Relaxed crystal structures

Sc5AsSe5 (C2/m), relaxed in r2SCAN:
{"group": "C2/m", "cell": {"a": 12.175, "b": 5.445, "c": 7.668, "beta": 108.36}, "sites": [["Sc", "2a", 0, 0, 0], ["Sc", "4i", 0.3379, 0, 0.6681], ["Sc", "4i", 0.3402, 0, 0.1714], ["As", "2b", 0, 0.5, 0], ["Se", "2d", 0, 0.5, 0.5], ["Se", "4i", 0.1686, 0, 0.334], ["Se", "4i", 0.1694, 0, 0.8357]]}

Ho5SiSe5 (C2/m), relaxed in r2SCAN:
{"group": "C2/m", "cell": {"a": 12.863, "b": 5.707, "c": 8.094, "beta": 108.46}, "sites": [["Ho", "2a", 0, 0, 0], ["Ho", "4i", 0.3382, 0, 0.6706], ["Ho", "4i", 0.3418, 0, 0.1702], ["Si", "2b", 0, 0.5, 0], ["Se", "2d", 0, 0.5, 0.5], ["Se", "4i", 0.17, 0, 0.8367], ["Se", "4i", 0.1712, 0, 0.3338]]}

Tb5AsSe5 (C2/m), relaxed in r2SCAN:
{"group": "C2/m", "cell": {"a": 12.916, "b": 5.762, "c": 8.152, "beta": 108.38}, "sites": [["Tb", "2a", 0, 0, 0], ["Tb", "4i", 0.3371, 0, 0.6678], ["Tb", "4i", 0.3402, 0, 0.1713], ["As", "2b", 0, 0.5, 0], ["Se", "2d", 0, 0.5, 0.5], ["Se", "4i", 0.1684, 0, 0.334], ["Se", "4i", 0.1692, 0, 0.8357]]}

Nd5AsS5 (C2/m), relaxed in r2SCAN:
{"group": "C2/m", "cell": {"a": 12.996, "b": 5.786, "c": 8.225, "beta": 108.37}, "sites": [["Nd", "2a", 0, 0, 0], ["Nd", "4i", 0.334, 0, 0.6618], ["Nd", "4i", 0.3393, 0, 0.1768], ["As", "2b", 0, 0.5, 0], ["S", "2d", 0, 0.5, 0.5], ["S", "4i", 0.1693, 0, 0.3314], ["S", "4i", 0.1729, 0, 0.8428]]}

Lu5SbTe5 (C2/m), relaxed in r2SCAN:
{"group": "C2/m", "cell": {"a": 13.451, "b": 6.039, "c": 8.504, "beta": 108.39}, "sites": [["Lu", "2a", 0, 0, 0], ["Lu", "4i", 0.3382, 0, 0.6692], ["Lu", "4i", 0.3373, 0, 0.1685], ["Sb", "2b", 0, 0.5, 0], ["Te", "2d", 0, 0.5, 0.5], ["Te", "4i", 0.1664, 0, 0.3363], ["Te", "4i", 0.1667, 0, 0.8306]]}
